Relaxed structures: Fm-3m Ir(111) on P42/mnm ZnF2(101)

4 cells of Ir(111) on 1 of ZnF2(101), with [1-21] along [010]; the film is strained by +3.9% and −0.2% in the plane and −0.8% along its normal. The learned potential PET-MAD placed the film on the substrate, for up to three pairs of terminations. DFT then relaxed up to 6 Å on each side of the interface, with the rest of the substrate held and the rest of the film rigid, and the same atoms of each slab alone.

The interface (F28Ir24Zn14), relaxed in r2SCAN+rVV10:
66
Lattice="4.683 0 0 0 5.6338 0 0 0 43.2" pbc="T T F"
F 0.94 0.797 6.636
F 1.398 3.614 6.634
Zn 2.195 2.051 7.42
Zn 0.142 4.866 7.423
F 3.269 0.369 8.093
F 3.755 3.182 8.093
F 1.424 1.882 9.264
F 0.917 4.696 9.265
Zn 2.375 0.238 9.96
Zn 4.647 3.054 9.961
F 3.765 1.421 10.755
F 3.259 4.24 10.754
F 1.418 0.152 11.785
F 0.924 2.969 11.785
Zn 0 1.331 12.573
Zn 2.341 4.148 12.573
F 3.265 2.51 13.361
F 3.76 5.327 13.361
F 0.924 1.228 14.388
F 1.418 4.045 14.388
Zn 2.341 2.407 15.176
Zn 0 5.224 15.176
F 3.265 0.769 15.965
F 3.76 3.585 15.965
F 1.418 2.304 16.991
F 0.924 5.121 16.991
Zn 2.341 0.665 17.78
Zn 0 3.482 17.78
F 3.76 1.844 18.568
F 3.265 4.661 18.568
F 1.44 0.574 19.608
F 0.902 3.388 19.607
Zn 4.643 1.734 20.373
Zn 2.383 4.544 20.372
F 3.837 0.057 21.167
F 3.193 2.877 21.178
F 0.904 1.679 22.183
F 1.456 4.5 22.19
Zn 0.136 0.027 23.02
Zn 2.197 2.848 23.059
F 3.304 1.216 23.542
F 3.747 4.03 23.539
Ir 3.528 1.234 25.681
Ir 1.199 2.647 25.661
Ir 3.545 4.042 25.681
Ir 1.178 5.464 25.664
Ir 0.419 1.216 27.794
Ir 2.761 2.645 27.802
Ir 0.424 4.058 27.81
Ir 2.765 5.451 27.817
Ir 2.008 1.229 30.006
Ir 4.347 2.634 29.982
Ir 2.008 4.044 30.003
Ir 4.344 5.454 29.998
Ir 3.576 1.229 32.197
Ir 1.234 2.637 32.197
Ir 3.576 4.046 32.197
Ir 1.234 5.454 32.197
Ir 0.473 1.228 34.381
Ir 2.814 2.637 34.381
Ir 0.473 4.045 34.381
Ir 2.814 5.454 34.381
Ir 2.052 1.226 36.514
Ir 4.393 2.634 36.514
Ir 2.052 4.043 36.514
Ir 4.393 5.451 36.514

The strained slab of Fm-3m Ir(111) alone (Ir24), relaxed in r2SCAN+rVV10:
24
Lattice="4.683 0 0 0 5.6338 0 0 0 24" pbc="T T F"
Ir 3.543 1.196 6.586
Ir 1.202 2.605 6.586
Ir 3.543 4.013 6.586
Ir 1.202 5.422 6.586
Ir 0.436 1.196 8.726
Ir 2.777 2.604 8.726
Ir 0.436 4.013 8.726
Ir 2.777 5.421 8.726
Ir 2.023 1.196 10.906
Ir 4.365 2.604 10.906
Ir 2.023 4.013 10.906
Ir 4.365 5.421 10.906
Ir 3.587 1.197 13.11
Ir 1.246 2.605 13.11
Ir 3.587 4.014 13.11
Ir 1.246 5.422 13.11
Ir 0.484 1.196 15.294
Ir 2.826 2.605 15.294
Ir 0.484 4.013 15.294
Ir 2.826 5.422 15.294
Ir 2.063 1.194 17.427
Ir 4.405 2.602 17.427
Ir 2.063 4.011 17.427
Ir 4.405 5.419 17.427
